Relaxed structures: P63/mmc Ru(0001) on Pm-3m ZrRu(111)

3 cells of Ru(0001) on 1 of ZrRu(111), with [01-10] along [10-1]; the film is strained by −1.6% and −1.6% in the plane and +0.9% along its normal. The learned potential PET-MAD placed the film on the substrate, for up to three pairs of terminations. DFT then relaxed up to 6 Å on each side of the interface, with the rest of the substrate held and the rest of the film rigid, and the same atoms of each slab alone.

The interface (Ru25Zr7), relaxed in r2SCAN+rVV10:
32
Lattice="4.602 0 0 -2.301 3.9854 0 0 0 38.4" pbc="T T F"
Zr 0.001 2.656 6.939
Ru 2.299 1.324 7.885
Zr 2.3 3.983 8.632
Ru -0.002 2.654 9.607
Zr 2.3 1.328 10.562
Ru 2.3 3.984 11.507
Zr 0 2.657 12.459
Ru 2.301 1.328 13.398
Zr 2.297 3.983 14.367
Ru -0.013 2.658 15.241
Zr 2.29 1.325 16.209
Ru 2.282 3.983 17.073
Zr -0.032 2.661 18.242
Ru 2.208 1.371 18.742
Ru -1.151 3.479 20.799
Ru 3.483 0.814 20.869
Ru 1.157 2.17 20.92
Ru 1.924 0.819 22.964
Ru -0.394 2.161 22.953
Ru 1.929 3.483 22.989
Ru 3.456 0.836 25.102
Ru 1.157 2.162 25.105
Ru -1.145 3.491 25.104
Ru 1.92 0.828 27.274
Ru -0.381 2.156 27.274
Ru 1.92 3.485 27.274
Ru 3.453 0.829 29.437
Ru 1.152 2.157 29.437
Ru -1.149 3.486 29.437
Ru 1.921 0.829 31.508
Ru -0.38 2.157 31.508
Ru 1.921 3.486 31.508

The strained slab of P63/mmc Ru(0001) alone (Ru18), relaxed in r2SCAN+rVV10:
18
Lattice="4.602 0 0 -2.301 3.9854 0 0 0 24" pbc="T T F"
Ru 3.422 0.825 6.681
Ru 1.121 2.153 6.681
Ru -1.18 3.482 6.681
Ru 1.883 0.816 8.75
Ru -0.418 2.145 8.75
Ru 1.883 3.473 8.75
Ru 3.419 0.821 10.893
Ru 1.118 2.149 10.893
Ru -1.183 3.477 10.893
Ru 1.885 0.82 13.067
Ru -0.416 2.148 13.067
Ru 1.885 3.477 13.067
Ru 3.418 0.821 15.231
Ru 1.117 2.149 15.231
Ru -1.184 3.478 15.231
Ru 1.886 0.821 17.301
Ru -0.415 2.149 17.301
Ru 1.886 3.478 17.301

The interface (Ru25Zr7), relaxed in r2SCAN+rVV10:
32
Lattice="4.602 0 0 -2.301 3.9854 0 0 0 38.4" pbc="T T F"
Ru 2.299 1.32 7.02
Zr 2.302 3.979 7.584
Ru -0.001 2.655 8.606
Zr 2.302 1.326 9.481
Ru 2.3 3.983 10.418
Zr 0.001 2.657 11.352
Ru 2.301 1.328 12.314
Zr 0 0 13.253
Ru 0.001 2.658 14.186
Zr 2.304 1.328 15.133
Ru 0.002 0 16.004
Zr 0.007 2.656 17.038
Ru 2.309 1.326 17.949
Zr -2.292 3.983 18.733
Ru 1.641 0.018 20.732
Ru -0.809 1.416 20.733
Ru 1.5 2.573 20.734
Ru 0.014 0.012 22.834
Ru 2.318 1.335 22.85
Ru 0.009 2.668 22.858
Ru 1.553 0.013 24.99
Ru -0.752 1.343 24.989
Ru 1.551 2.67 24.99
Ru 0.016 0.012 27.148
Ru 2.317 1.34 27.148
Ru 0.016 2.669 27.148
Ru 1.55 0.013 29.312
Ru -0.751 1.341 29.312
Ru 1.55 2.67 29.312
Ru 0.018 0.013 31.383
Ru 2.319 1.341 31.383
Ru 0.018 2.67 31.383
